Relaxed surfaces of RuNiCuZn3 (Amm2)

Miller indices refer to the conventional cell with roughly a = 3.3 Å, b = 3.9 Å, c = 11.7 Å. A slab's termination, or an adsorbate's site, needn't be the most stable one. Unless it was free, the lattice is the bulk crystal's, which may come from another functional.

A (001) slab (3 Cu, 3 Ni, 3 Ru and 9 Zn atoms), relaxed in r2SCAN with the first 6 atoms held:
18
Lattice="3.2265 0 0 0 3.9482 0 0 0 30.2372" pbc="T T F"
Ni 0 1.974 13.098
Zn 1.613 0 13.169
Zn 1.613 1.974 15.073
Ru 0 0 15.161
Zn 1.613 0 17.139
Cu 0 1.974 17.114
Zn 1.613 1.974 7.191
Ni 0 0 7.474
Ru 0 1.974 9.188
Zn 1.613 0 9.302
Zn 1.613 1.974 11.217
Cu 0 0 11.263
Ni 0 0 18.966
Zn 1.613 1.974 19.084
Zn 1.613 0 20.883
Ru 0 1.974 21.128
Cu 0 0 22.841
Zn 1.613 1.974 23.075

A (113) slab (5 Cu, 5 Ni, 5 Ru and 15 Zn atoms), relaxed in r2SCAN with the first 6 atoms held:
30
Lattice="5.0988 0 0 0.5131 6.9795 0 0 0 22.9128" pbc="T T F"
Ni 1.015 0.574 11.425
Zn 2.036 2.911 11.432
Zn 3.565 0.633 11.463
Ru 4.586 2.985 11.479
Zn 0.508 5.324 11.487
Cu 3.057 5.303 11.474
Zn 4.229 1.11 7.135
Zn 1.144 5.717 7.115
Zn 2.68 3.375 7.204
Cu 1.672 1.061 7.3
Ni 5.197 3.393 7.389
Ru 3.699 5.749 7.359
Ni 3.106 1.908 9.299
Ru 1.516 4.32 9.342
Zn 0.533 1.958 9.365
Zn 4.058 4.284 9.377
Zn 2.558 6.661 9.4
Cu 5.117 6.669 9.358
Zn 5.081 1.566 13.52
Ni 4.593 6.198 13.547
Zn 2.054 6.284 13.505
Ru 2.53 1.658 13.636
Cu 0.991 3.96 13.581
Zn 3.564 3.978 13.598
Ni 2.379 4.858 15.498
Ru 0.403 0.183 15.566
Zn 2.959 0.125 15.744
Cu 3.976 2.504 15.675
Zn 1.383 2.582 15.78
Zn 4.938 4.856 15.791

A (011) slab (4 Cu, 4 Ni, 4 Ru and 12 Zn atoms), relaxed in r2SCAN with the first 10 atoms held:
24
Lattice="3.2265 0 0 0 6.2102 0 0 0 28.7448" pbc="T T F"
Zn 1.613 4.366 11.571
Ru 0 2.476 12.204
Zn 1.613 0.601 12.833
Ni 0 5.06 13.42
Zn 1.613 3.187 14.048
Cu 0 1.252 14.697
Zn 1.613 5.621 15.314
Ru 0 3.731 15.948
Zn 1.613 1.856 16.576
Ni 0 0.105 17.164
Cu 0 4.939 7.458
Zn 1.613 3.022 7.806
Ru 0 1.187 8.461
Zn 1.613 5.567 9.142
Ni 0 3.764 9.703
Zn 1.613 1.898 10.292
Cu 0 6.201 10.965
Zn 1.613 4.438 17.824
Cu 0 2.554 18.449
Zn 1.613 0.628 18.946
Ru 0 4.956 19.785
Zn 1.613 3.138 20.509
Ni 0 1.313 20.621
Zn 1.613 5.874 21.489

A (010) slab (6 Cu, 6 Ni, 6 Ru and 18 Zn atoms), relaxed in r2SCAN:
36
Lattice="3.2265 0 0 0 11.7762 0 0 0 24.2904" pbc="T T F"
Zn 1.613 6.049 7.076
Zn 1.613 9.769 7.071
Zn 1.613 1.888 7.181
Cu 0 3.859 7.336
Ru 0 11.714 7.339
Ni 0 7.957 7.448
Ru 0 5.855 9.029
Ni 0 1.99 9.175
Zn 1.613 3.854 9.21
Cu 0 9.821 9.189
Zn 1.613 0.036 9.261
Zn 1.613 7.875 9.272
Cu 0 3.896 11.137
Zn 1.613 5.929 11.056
Zn 1.613 1.953 11.16
Ni 0 7.913 11.173
Zn 1.613 9.771 11.184
Ru 0 11.745 11.246
Ru 0 5.857 13.045
Ni 0 2.025 13.117
Zn 1.613 3.883 13.106
Zn 1.613 7.842 13.131
Zn 1.613 0.041 13.234
Cu 0 9.784 13.153
Zn 1.613 1.987 15.019
Zn 1.613 5.924 15.03
Cu 0 3.932 15.101
Ni 0 7.878 15.115
Zn 1.613 9.742 15.081
Ru 0 11.743 15.261
Ni 0 2.069 16.842
Ru 0 5.826 16.951
Cu 0 9.747 16.954
Zn 1.613 7.776 17.109
Zn 1.613 0.161 17.215
Zn 1.613 3.881 17.219

A (115) slab (6 Cu, 6 Ni, 6 Ru and 18 Zn atoms), relaxed in r2SCAN with the first 16 atoms held:
36
Lattice="5.0988 0 0 -2.544 8.5837 0 0 0 24.2155" pbc="T T F"
Cu 0 5.403 10.132
Zn 2.549 5.42 10.15
Ni -1.529 7.596 10.638
Zn 1.021 7.644 10.689
Zn 2.036 1.276 11.218
Ru 4.586 1.337 11.282
Cu 3.057 3.585 11.846
Zn 0.508 3.602 11.864
Zn -1.021 5.826 12.403
Ni 1.529 5.778 12.351
Zn 2.549 8.042 12.932
Ru 0 8.102 12.996
Cu 1.015 1.767 13.56
Zn 3.565 1.784 13.578
Ni -0.513 3.96 14.065
Zn 2.036 4.009 14.116
Zn 2.644 2.694 7.355
Ni 0.05 2.979 7.509
Zn 1.128 5.128 7.72
Ru -1.444 5.014 7.948
Zn -0.415 7.305 8.313
Cu 2.122 7.262 8.456
Zn 0.561 0.87 8.856
Ni 3.116 0.847 9.001
Ru 1.474 3.141 9.549
Zn 4.017 3.126 9.608
Zn 0.553 6.195 14.59
Ru 3.101 6.293 14.737
Cu 1.425 8.495 15.298
Zn -1.106 8.554 15.433
Ni 2.425 2.155 15.666
Zn -0.14 2.113 15.925
Ru 0.957 4.345 16.312
Zn 3.502 4.237 16.446
Cu -0.481 6.432 16.82
Zn 2.007 6.554 16.962
